Relaxed surfaces of Al3Si2 (R-3m)

Miller indices refer to the conventional cell with roughly a = 2.8 Å, c = 34.1 Å. A slab's termination, or an adsorbate's site, needn't be the most stable one. Unless it was free, the lattice is the bulk crystal's, which may come from another functional.

A (01-15) slab (18 Al and 12 Si atoms), relaxed in r2SCAN with the first 10 atoms held:
30
Lattice="2.7932 0 0 1.3966 11.7896 0 0 0 25.3172" pbc="T T F"
Al 1.397 2.154 11.538
Si 2.793 4.504 11.535
Al 1.397 6.826 11.522
Si 2.793 9.148 11.509
Al 1.397 11.499 11.506
Al 2.793 1.326 13.811
Si 1.397 3.677 13.808
Al 2.793 5.999 13.795
Si 1.397 8.321 13.782
Al 2.793 10.672 13.779
Al 2.804 1.436 6.894
Al 1.407 3.852 6.923
Al 1.415 8.511 6.904
Si 2.807 6.217 7
Si 2.818 10.848 7.027
Al 1.404 0.615 9.224
Al 2.799 3.044 9.247
Si 1.407 5.388 9.17
Al 2.804 7.71 9.248
Si 1.411 10.031 9.168
Al 1.389 0.42 16.093
Si 2.779 2.795 16.149
Al 1.386 5.115 16.069
Si 2.782 7.438 16.147
Al 1.391 9.782 16.07
Si 1.371 1.977 18.29
Si 1.383 6.608 18.317
Al 2.775 4.314 18.414
Al 2.783 8.973 18.394
Al 1.386 11.389 18.423

A (0001) slab (3 Al and 2 Si atoms), relaxed in r2SCAN with the first atom held:
5
Lattice="2.7932 0 0 -1.3966 2.419 0 0 0 22.8214" pbc="T T F"
Al 0 1.613 11.346
Al 0 0 6.808
Si 1.397 0.806 9.087
Al 0 0 13.678
Si 1.397 0.806 15.84

A (01-12) slab (36 Al and 24 Si atoms), relaxed in r2SCAN with the first 26 atoms held:
60
Lattice="2.7932 0 0 0 22.3911 0 0 0 28.2825" pbc="T T F"
Si 1.397 1.574 11.263
Si 1.397 12.77 11.263
Al 0 10.499 11.748
Al 0 21.694 11.748
Si 1.397 8.228 12.232
Si 1.397 19.423 12.232
Al 0 5.927 12.712
Al 0 17.122 12.712
Al 1.397 3.527 13.177
Al 1.397 14.722 13.177
Si 0 1.226 13.657
Si 0 12.421 13.657
Al 1.397 10.15 14.141
Al 1.397 21.346 14.141
Si 0 7.879 14.626
Si 0 19.075 14.626
Al 1.397 5.578 15.105
Al 1.397 16.774 15.105
Al 0 3.178 15.571
Al 0 14.374 15.571
Si 1.397 0.877 16.051
Si 1.397 12.073 16.051
Al 0 9.802 16.535
Al 0 20.997 16.535
Si 1.397 7.531 17.019
Si 1.397 18.726 17.019
Al 0 22.388 6.935
Si 1.397 20.147 7.577
Si 1.397 8.881 7.716
Al 0 6.621 7.929
Al 0 17.823 7.879
Al 1.397 4.257 8.3
Al 1.397 15.456 8.301
Si 0 2.006 8.715
Si 0 13.228 8.94
Al 1.397 10.971 9.223
Al 1.397 22.116 9.373
Si 0 19.782 9.846
Si 0 8.593 9.875
Al 1.397 6.264 10.336
Al 1.397 17.481 10.307
Al 0 3.846 10.745
Al 0 15.107 10.772
Al 0 5.259 17.537
Al 0 16.389 17.511
Al 1.397 2.841 17.947
Al 1.397 14.015 17.975
Si 0 0.512 18.408
Si 0 11.714 18.437
Al 1.397 9.38 18.909
Al 1.397 20.525 19.06
Si 0 18.268 19.343
Si 0 7.099 19.567
Al 1.397 4.847 19.983
Al 1.397 16.04 19.981
Al 0 2.484 20.353
Al 0 13.673 20.403
Si 1.397 0.223 20.567
Si 1.397 11.349 20.706
Al 0 9.108 21.347

A (01-18) slab (36 Al and 24 Si atoms), relaxed in r2SCAN with the first 22 atoms held:
60
Lattice="5.5864 0 0 0 12.8199 0 0 0 26.4627" pbc="T T F"
Al 0 10.386 11.141
Al 2.793 10.386 11.141
Si 1.397 12.673 11.54
Si 4.19 12.673 11.54
Al 0 2.167 11.954
Al 2.793 2.167 11.954
Al 1.397 4.567 12.418
Al 4.19 4.567 12.418
Si 0 6.881 12.833
Si 2.793 6.881 12.833
Al 1.397 9.168 13.231
Al 4.19 9.168 13.231
Si 0 11.456 13.63
Si 2.793 11.456 13.63
Al 1.397 0.95 14.044
Al 4.19 0.95 14.044
Al 0 3.35 14.509
Al 2.793 3.35 14.509
Si 1.397 5.664 14.923
Si 4.19 5.664 14.923
Al 0 7.951 15.322
Al 2.793 7.951 15.322
Al 0 0.393 7.157
Si 1.585 2.381 7.516
Si 4.001 2.381 7.516
Al 0 4.575 7.716
Al 2.793 4.741 7.732
Al 1.381 6.999 8.22
Al 4.205 6.999 8.22
Si 2.793 9.26 8.729
Si 0 9.256 8.757
Al 1.417 11.537 8.863
Al 4.169 11.537 8.863
Si 2.793 1.045 9.405
Si 0 0.921 9.684
Al 1.391 3.385 9.889
Al 4.195 3.385 9.889
Al 0 5.753 10.318
Al 2.793 5.772 10.33
Si 1.396 8.086 10.739
Si 4.19 8.086 10.739
Si 1.396 10.251 15.724
Si 4.19 10.251 15.724
Al 0 12.583 16.145
Al 2.793 12.565 16.133
Al 1.391 2.132 16.574
Al 4.195 2.132 16.574
Si 0 4.596 16.778
Si 2.793 4.472 17.057
Al 1.417 6.8 17.6
Al 4.169 6.8 17.6
Si 0 9.081 17.705
Si 2.793 9.076 17.733
Al 1.381 11.338 18.243
Al 4.205 11.338 18.243
Al 2.793 0.776 18.731
Al 0 0.942 18.747
Si 1.585 3.136 18.946
Si 4.001 3.136 18.946
Al 0 5.124 19.306
